Relaxed point defects in InGa5S6 (Cm)

Each is one defect in a periodic cell, named by the atoms that it adds and removes. Nearby atoms may have rearranged, and its site needn't be the most stable one. Unless it was free, the lattice is the bulk crystal's, which may come from another functional.

S in place of one Ga atom (Ga19In4S25, charge +1), loosely relaxed in r2SCAN+rVV10:
48
Lattice="-5.2396 -5.4427 7.8353 -5.2396 5.4427 7.8353 -7.3306 -5.4427 -7.8336" pbc="T T T"
In -7.348 -5.432 -6.645
S -8.281 -3.634 -2.307
S -5.208 -1.857 -2.347
Ga -9.42 -5.434 -1.354
Ga -3.083 -1.87 -1.279
Ga -9.413 -1.815 -1.22
Ga -6.259 -3.518 -1.137
In -9.399 -5.431 1.231
Ga -12.449 -3.59 1.161
Ga -9.415 -1.779 1.239
Ga -3.168 -1.723 1.173
In -6.295 -0.005 1.212
Ga -12.482 -7.217 1.288
Ga -6.302 -3.541 1.291
S -11.449 -8.966 2.368
S -8.335 -7.374 2.396
S -11.635 -5.391 2.39
S -8.314 -3.478 2.39
S -11.432 -1.884 2.36
S -5.14 -1.903 2.401
S -8.509 0.018 2.372
S -2.223 0.005 2.393
S -7.351 -5.466 5.439
S -13.677 -5.436 5.511
S -10.476 -3.65 5.502
S -4.234 -3.545 5.522
S -13.647 -1.845 5.48
S -4.208 0.033 5.503
S -4.116 3.649 5.479
S -7.303 1.814 5.631
S -7.484 -1.758 5.782
S -10.332 -0.106 5.791
Ga -11.544 -5.482 6.455
Ga -8.427 -3.804 6.624
Ga -14.7 -3.616 6.617
Ga -11.641 -1.958 6.629
Ga -5.267 1.876 6.552
Ga -5.142 -1.716 6.689
S -8.856 -0.845 7.055
Ga -8.422 -3.7 9.064
Ga -14.667 -3.625 9.084
Ga -11.588 -1.902 9.072
In -8.352 0.049 9.62
S -10.699 -0.013 10.146
S -7.18 2.041 10.127
S -10.41 -3.521 10.212
S -7.219 -2 10.161
Ga -10.493 0 14.281

S in place of one Ga atom (Ga19In4S25, charge +3), relaxed in r2SCAN+rVV10:
48
Lattice="-5.2396 -5.4427 7.8353 -5.2396 5.4427 7.8353 -7.3306 -5.4427 -7.8336" pbc="T T T"
In -7.338 -5.485 -6.596
S -8.331 -3.599 -2.189
S -5.234 -1.827 -2.16
Ga -9.422 -5.477 -1.371
Ga -6.278 -3.613 -1.072
Ga -9.418 -1.825 -1.095
Ga -3.169 -1.821 -1.1
In -9.386 -5.481 1.213
Ga -12.643 -3.649 1.255
Ga -9.437 -1.825 1.343
Ga -6.327 -3.682 1.396
Ga -3.111 -1.809 1.377
In -6.356 0.112 1.376
S -12.584 -7.26 1.581
S -8.295 -7.361 2.444
S -11.491 -1.999 2.416
S -11.523 -8.811 2.515
S -11.735 -5.596 2.515
S -8.373 -3.566 2.475
S -5.21 -1.884 2.539
S -2.19 0.014 2.46
S -8.652 0.072 2.467
Ga -5.232 -1.849 5.008
S -4.075 -3.758 5.385
S -7.47 -1.845 5.381
S -4.16 0.107 5.388
S -13.566 -1.836 5.531
S -7.371 -5.487 5.594
S -10.458 -3.625 5.631
S -10.525 0.031 5.626
S -7.337 1.859 5.585
S -4.163 3.574 5.646
S -13.648 -5.446 5.658
Ga -8.369 0.006 6.485
Ga -11.536 -5.433 6.621
Ga -14.654 -3.573 6.627
Ga -8.343 -3.649 6.624
Ga -5.274 1.766 6.634
Ga -11.515 -1.808 6.687
Ga -8.36 -3.695 9.083
Ga -14.637 -3.546 9.084
Ga -11.498 -1.79 9.144
In -8.401 0.032 9.069
S -10.315 -3.438 10.29
S -10.569 -0.018 10.318
S -7.271 1.893 10.3
S -7.115 -1.941 10.356
Ga -10.484 0 14.327

S in place of one Ga atom (Ga19In4S25, charge -1), loosely relaxed in r2SCAN+rVV10:
48
Lattice="-5.2396 -5.4427 7.8353 -5.2396 5.4427 7.8353 -7.3306 -5.4427 -7.8336" pbc="T T T"
In -7.319 -5.406 -6.549
S -5.354 -1.803 -2.427
S -8.406 -3.628 -2.296
Ga -9.421 -5.477 -1.34
Ga -6.248 -3.522 -1.313
Ga -9.472 -1.84 -1.237
S -2.457 -1.759 -0.547
Ga -12.607 -3.639 1.128
Ga -6.266 -3.589 1.147
In -9.429 -5.431 1.226
Ga -9.456 -1.808 1.208
In -6.336 0.072 1.18
Ga -12.572 -7.236 1.263
Ga -3.078 -1.603 1.642
S -11.675 -5.402 2.343
S -8.282 -3.484 2.318
S -11.486 -1.97 2.316
S -8.569 0.001 2.343
S -11.453 -8.909 2.416
S -8.302 -7.342 2.39
S -5.208 -1.857 2.359
S -2.133 0.187 2.625
S -7.141 1.412 5.106
S -4.171 -3.61 5.525
S -4.169 -0.108 5.536
S -10.538 -0.014 5.5
S -13.729 -5.425 5.555
S -10.451 -3.626 5.59
S -7.337 -2.054 5.579
S -13.572 -1.865 5.55
S -4.24 3.593 5.555
S -7.466 -5.646 5.932
Ga -8.335 -0.018 6.294
Ga -11.553 -5.527 6.432
Ga -5.393 1.724 6.497
Ga -5.252 -1.855 6.636
Ga -11.502 -1.807 6.635
Ga -14.682 -3.62 6.652
Ga -8.464 -3.668 6.8
In -8.403 0.078 8.895
Ga -14.69 -3.588 9.112
Ga -11.525 -1.773 9.091
Ga -8.403 -3.561 9.228
S -7.291 -1.796 10.191
S -10.594 0.063 10.153
S -7.271 1.938 10.192
S -10.45 -3.477 10.251
Ga -10.426 0.018 14.388

S in place of one Ga atom (Ga19In4S25, charge -3), loosely relaxed in r2SCAN+rVV10:
48
Lattice="-5.2396 -5.4427 7.8353 -5.2396 5.4427 7.8353 -7.3306 -5.4427 -7.8336" pbc="T T T"
In -7.472 -5.426 -6.733
S -5.361 -1.865 -2.44
S -8.412 -3.625 -2.238
Ga -9.468 -5.497 -1.373
Ga -6.26 -3.527 -1.247
Ga -9.539 -1.862 -1.187
S -2.591 -1.758 -0.281
Ga -12.517 -7.279 1.2
In -9.382 -5.478 1.191
Ga -6.261 -3.613 1.223
Ga -9.47 -1.833 1.233
In -6.244 -0.057 1.193
Ga -12.652 -3.689 1.302
Ga -2.982 -1.858 1.858
S -11.451 -8.985 2.347
S -8.318 -3.513 2.343
S -11.523 -1.899 2.3
S -8.511 -0.036 2.337
S -8.261 -7.393 2.385
S -11.609 -5.467 2.362
S -5.198 -1.951 2.498
S -2.126 0.114 2.684
S -7.195 -5.169 5.127
S -7.137 1.494 5.094
S -4.066 -3.52 5.524
S -13.719 -5.478 5.619
S -10.439 -3.665 5.6
S -13.521 -1.882 5.576
S -10.522 -0.01 5.591
S -4.174 0.007 5.568
S -7.344 -1.879 5.681
S -4.336 3.616 5.683
Ga -5.342 -5.285 6.347
Ga -11.505 -5.582 6.443
Ga -8.304 0.112 6.358
Ga -8.276 -3.849 6.574
Ga -5.179 -1.735 6.586
Ga -14.646 -3.623 6.67
Ga -11.464 -1.852 6.653
Ga -6.006 2.296 6.848
In -8.312 0.118 8.948
Ga -8.315 -3.754 9.046
Ga -14.663 -3.636 9.11
Ga -11.48 -1.845 9.083
S -7.269 -1.923 10.059
S -10.548 -0.005 10.127
S -10.35 -3.557 10.155
S -7.198 1.745 10.564

S in place of one Ga atom (Ga19In4S25, charge -5), loosely relaxed in r2SCAN+rVV10:
48
Lattice="-5.2396 -5.4427 7.8353 -5.2396 5.4427 7.8353 -7.3306 -5.4427 -7.8336" pbc="T T T"
S -5.603 -1.886 -2.653
S -8.378 -3.663 -2.234
Ga -9.469 -5.478 -1.347
Ga -9.486 -1.822 -1.276
Ga -6.224 -3.493 -1.209
S -3.676 -2.101 -0.12
Ga -12.683 -3.785 0.91
In -12.676 -0.338 0.934
In -9.448 -5.51 1.224
Ga -9.442 -1.864 1.174
In -6.178 -0.141 1.162
Ga -12.433 -7.322 1.284
Ga -6.254 -3.581 1.261
Ga -3.205 -1.923 2.007
S -11.445 -9.14 2.292
S -8.333 -3.559 2.341
S -11.437 -2.058 2.255
S -8.47 -0.06 2.287
S -11.564 -5.571 2.471
S -2.087 0.016 2.521
S -5.398 -1.949 2.75
S -7.162 1.685 5.222
S -7.135 -5.381 5.374
S -3.995 -3.384 5.485
S -4.146 0.011 5.548
S -13.625 -5.391 5.613
S -10.33 -3.661 5.62
S -13.444 -1.836 5.595
S -7.263 -1.861 5.689
S -10.441 0.015 5.656
Ga -11.444 -5.586 6.413
Ga -8.201 0.172 6.43
Ga -8.183 -3.805 6.616
Ga -14.59 -3.577 6.657
Ga -11.387 -1.838 6.664
Ga -5.119 -1.679 6.667
Ga -6.671 3.18 6.942
In -8.194 0.156 9.002
Ga -14.66 -3.669 9.095
Ga -8.262 -3.733 9.059
Ga -11.447 -1.85 9.087
S -10.321 -3.592 10.128
S -7.211 -1.954 10.101
S -10.509 0.003 10.106
S -13.472 -1.978 10.197
S -7.184 1.818 10.582
S -9.316 -1.684 13.232
Ga -10.276 0.174 14.12

S in place of one Ga atom (Ga19In4S25, charge +2, atomic moments summing to 0.6 μB), loosely relaxed in r2SCAN+rVV10:
48
Lattice="-5.2396 -5.4427 7.8353 -5.2396 5.4427 7.8353 -7.3306 -5.4427 -7.8336" pbc="T T T"
In -7.324 -5.468 -6.628
S -8.34 -3.613 -2.196
S -5.237 -1.84 -2.225
Ga -9.427 -5.485 -1.327
Ga -6.276 -3.613 -1.103
Ga -9.426 -1.821 -1.116
Ga -3.182 -1.823 -1.136
In -9.474 -5.464 1.258
Ga -12.587 -3.603 1.259
Ga -9.431 -1.816 1.326
Ga -3.116 -1.802 1.338
In -6.325 0.08 1.322
Ga -6.325 -3.672 1.362
S -12.581 -7.268 1.78
S -8.345 -7.366 2.439
S -8.352 -3.551 2.441
S -11.474 -1.935 2.407
S -8.562 0.029 2.449
S -2.194 0.006 2.424
S -5.194 -1.896 2.524
S -11.476 -9.093 2.565
S -11.684 -5.32 2.554
Ga -5.227 -1.845 5.005
S -4.072 -3.755 5.383
S -7.466 -1.846 5.38
S -4.161 0.11 5.4
S -7.392 -5.475 5.572
S -13.645 -5.44 5.646
S -10.45 -3.606 5.631
S -13.578 -1.848 5.56
S -10.511 0.014 5.638
S -7.334 1.853 5.575
S -4.162 3.58 5.595
Ga -8.353 0.003 6.504
Ga -11.517 -5.444 6.575
Ga -8.341 -3.639 6.646
Ga -5.269 1.797 6.642
Ga -14.663 -3.588 6.675
Ga -11.523 -1.811 6.705
Ga -8.346 -3.654 9.113
Ga -14.701 -3.602 9.142
In -8.364 0 9.092
Ga -11.549 -1.8 9.154
S -10.351 -3.46 10.265
S -10.583 -0.015 10.28
S -7.264 1.923 10.253
S -7.198 -1.947 10.415
Ga -10.499 -0.011 14.305

S in place of one Ga atom (Ga19In4S25, charge -2, atomic moments summing to 0.6 μB), relaxed in r2SCAN+rVV10:
48
Lattice="-5.2396 -5.4427 7.8353 -5.2396 5.4427 7.8353 -7.3306 -5.4427 -7.8336" pbc="T T T"
In -7.4 -5.421 -6.639
S -5.414 -1.815 -2.492
S -8.405 -3.621 -2.266
Ga -9.435 -5.461 -1.325
Ga -6.244 -3.499 -1.282
Ga -9.478 -1.832 -1.214
S -2.583 -1.899 -0.438
In -9.418 -5.444 1.243
Ga -12.657 -3.647 1.207
Ga -6.263 -3.574 1.192
Ga -9.465 -1.817 1.225
In -6.286 0.005 1.184
Ga -12.559 -7.252 1.252
Ga -3.054 -1.736 1.691
S -8.298 -3.489 2.347
S -11.51 -1.934 2.305
S -8.544 -0.009 2.332
S -11.463 -8.954 2.38
S -8.291 -7.368 2.391
S -11.657 -5.426 2.36
S -5.215 -1.892 2.454
S -2.152 0.147 2.622
S -7.132 1.465 5.083
S -7.371 -5.424 5.502
S -4.158 -3.573 5.538
S -13.725 -5.425 5.582
S -10.454 -3.621 5.591
S -7.343 -1.929 5.602
S -13.572 -1.846 5.567
S -10.523 0.009 5.552
S -4.185 -0.034 5.582
S -4.242 3.603 5.587
Ga -8.314 0.08 6.341
Ga -11.526 -5.539 6.431
Ga -11.493 -1.81 6.64
Ga -5.246 -1.807 6.628
Ga -5.49 1.828 6.576
Ga -8.359 -3.734 6.665
Ga -14.688 -3.611 6.654
In -8.352 0.117 8.941
Ga -14.686 -3.606 9.104
Ga -8.36 -3.639 9.116
Ga -11.515 -1.796 9.084
S -7.29 -1.859 10.143
S -10.584 0.043 10.142
S -10.402 -3.505 10.186
S -7.232 1.855 10.407
Ga -10.548 0.041 14.294

S in place of one Ga atom (Ga19In4S25, charge -4, atomic moments summing to 0.6 μB), loosely relaxed in r2SCAN+rVV10:
48
Lattice="-5.2396 -5.4427 7.8353 -5.2396 5.4427 7.8353 -7.3306 -5.4427 -7.8336" pbc="T T T"
In -7.33 -5.538 -6.757
S -8.371 -3.656 -2.244
Ga -9.456 -5.491 -1.372
Ga -9.501 -1.851 -1.258
Ga -6.203 -3.471 -1.246
S -3.501 -2.251 -0.137
Ga -12.722 -3.618 1.123
Ga -12.491 -7.287 1.225
In -9.401 -5.48 1.196
Ga -6.241 -3.541 1.235
Ga -9.44 -1.855 1.19
In -6.174 -0.097 1.183
Ga -3.172 -1.92 1.995
S -11.418 -9.027 2.332
S -11.627 -5.446 2.326
S -8.319 -3.535 2.348
S -11.445 -1.961 2.322
S -8.473 -0.036 2.282
S -8.236 -7.38 2.392
S -2.098 0.034 2.517
S -5.352 -1.923 2.722
S -7.133 1.568 5.139
S -10.789 -7.286 5.177
S -7.199 -5.431 5.396
S -4.123 3.687 5.44
S -4.048 -3.512 5.529
S -13.635 -5.419 5.646
S -10.361 -3.649 5.605
S -13.475 -1.861 5.572
S -7.272 -1.925 5.628
S -10.452 0.012 5.646
S -4.157 -0.009 5.572
Ga -11.435 -5.573 6.422
Ga -8.2 0.088 6.378
Ga -8.22 -3.821 6.604
Ga -5.14 -1.74 6.611
Ga -14.609 -3.595 6.658
Ga -11.422 -1.838 6.655
Ga -6.521 2.879 6.893
In -8.222 0.166 8.96
Ga -8.287 -3.703 9.052
Ga -14.625 -3.621 9.098
Ga -11.459 -1.826 9.086
S -10.328 -3.553 10.148
S -7.222 -1.941 10.109
S -10.512 0.036 10.083
S -7.187 1.792 10.616
Ga -10.389 0.051 14.171
